Relaxed structures: GaP0.375Sb0.625/In0.75Al0.25P on GaAs0.3125Sb0.6875(001)

Each layer is strained to the substrate's lattice, and an alloy is one quasirandom cell.

Bulk GaP0.375Sb0.625, strained in its (001) plane (GaP0.375Sb0.625), relaxed in r2SCAN+rVV10:
{"group": "Pm", "cell": {"a": 8.437, "b": 8.437, "c": 11.49, "beta": 90.0}, "sites": [["Ga", "1a", 0.2537, 0, 0.3122], ["Ga", "1a", 0.2693, 0, 0.8203], ["Ga", "1a", 0.7272, 0, 0.8264], ["Ga", "1a", 0.75, 0, 0.3288], ["Ga", "1b", 0.2501, 0.5, 0.8048], ["Ga", "1b", 0.2666, 0.5, 0.3029], ["Ga", "1b", 0.7288, 0.5, 0.3186], ["Ga", "1b", 0.7505, 0.5, 0.8128], ["Ga", "2c", 0.0014, 0.228, 0.5516], ["Ga", "2c", 0.0213, 0.2488, 0.0794], ["Ga", "2c", 0.4827, 0.2319, 0.0668], ["Ga", "2c", 0.4968, 0.249, 0.5397], ["P", "1a", 0.0045, 0, 0.4292], ["P", "1a", 0.4919, 0, 0.9461], ["P", "1a", 0.4974, 0, 0.4301], ["P", "1b", 0.4935, 0.5, 0.4303], ["P", "2c", 0.2574, 0.2453, 0.1951], ["Sb", "1a", 0.0043, 0, 0.9437], ["Sb", "1b", 0.0018, 0.5, 0.4323], ["Sb", "1b", 0.0072, 0.5, 0.9446], ["Sb", "1b", 0.4939, 0.5, 0.9434], ["Sb", "2c", 0.2547, 0.2432, 0.6804], ["Sb", "2c", 0.744, 0.2439, 0.6818], ["Sb", "2c", 0.7466, 0.2454, 0.192]]}

A superlattice of the two layers (5 Al, 24 Ga, 19 In, 35 P and 13 Sb atoms), relaxed in r2SCAN:
96
Lattice="8.4372 0 0 0 8.4372 0 0 0 33.9245" pbc="T T T"
Ga 4.064 0.028 0.816
Ga 4.064 4.188 0.824
Ga 0.169 8.426 0.829
Ga 0.171 4.226 0.865
P 2.131 0.01 2.234
Sb 6.32 0.009 2.199
P 2.138 4.206 2.25
Sb 6.315 4.208 2.212
Ga 2.21 6.329 3.507
Ga 2.126 2.107 3.57
Ga 6.18 6.329 3.698
Ga 6.324 2.106 3.751
P 0.029 2.108 4.941
P 4.192 2.106 4.935
P 4.161 6.328 4.947
Sb 0.016 6.328 5.036
Ga 4.19 0.009 6.212
Ga 4.188 4.207 6.217
Ga 0.009 0.197 6.374
Ga 0.01 4.02 6.375
Sb 2.152 0.061 7.848
Sb 6.27 0.055 7.862
Sb 2.149 4.156 7.858
Sb 6.273 4.163 7.869
Ga 2.107 6.333 9.293
Ga 6.332 6.332 9.378
Ga 2.268 2.102 9.474
Ga 6.133 2.105 9.536
Sb 0.032 2.095 10.905
P 4.152 2.103 10.913
Sb 0.057 6.342 10.913
Sb 4.171 6.331 10.887
Ga 4.08 0.157 12.318
Ga 4.08 4.058 12.299
Ga 0.178 4.208 12.447
Ga 0.171 0.011 12.505
P 2.195 0.045 13.812
Sb 6.274 0.048 13.811
P 2.178 4.17 13.766
Sb 6.3 4.166 13.751
Ga 2.281 6.302 15.02
Ga 2.15 2.134 15.168
Ga 6.104 6.299 15.224
Ga 6.324 2.136 15.39
Sb 0.026 6.331 16.417
P 0.063 2.117 16.503
P 4.178 2.213 16.571
P 4.142 6.22 16.558
In 4.179 0.004 17.926
Al 4.18 4.207 17.944
In 0.045 0.107 18.068
In 0.045 4.124 18.068
P 6.186 4.206 19.302
P 6.285 0.015 19.388
P 2.262 4.213 19.394
P 2.162 0.006 19.484
In 6.233 2.129 20.828
In 6.266 6.31 20.806
In 2.206 2.13 20.888
In 2.182 6.308 20.899
P 8.425 2.121 22.167
P 8.412 6.32 22.214
P 4.236 2.112 22.44
P 4.261 6.329 22.438
In 8.411 0.024 23.636
In 8.411 4.199 23.635
Al 4.243 0.014 23.676
Al 4.244 4.208 23.668
P 2.212 4.222 24.928
P 6.214 0.104 25.047
P 6.226 4.117 25.018
P 2.22 8.436 24.957
In 2.174 2.126 26.396
Al 6.275 2.129 26.383
In 2.178 6.312 26.404
In 6.272 6.313 26.381
P 8.327 2.111 27.65
P 8.43 6.33 27.74
P 4.344 2.212 27.829
P 4.24 6.229 27.928
In 4.269 0.026 29.226
In 8.392 0.022 29.153
Al 4.261 4.199 29.212
In 8.393 4.2 29.151
P 2.199 4.198 30.457
P 2.092 0.015 30.554
P 6.24 4.217 30.603
P 6.353 -0.001 30.706
In 2.131 6.3 31.943
In 2.106 2.133 31.966
In 6.331 2.134 32.123
In 6.32 6.301 32.13
P 0.074 2.13 33.523
P 4.147 2.112 33.49
P 0.086 6.304 33.501
P 4.146 6.323 33.525
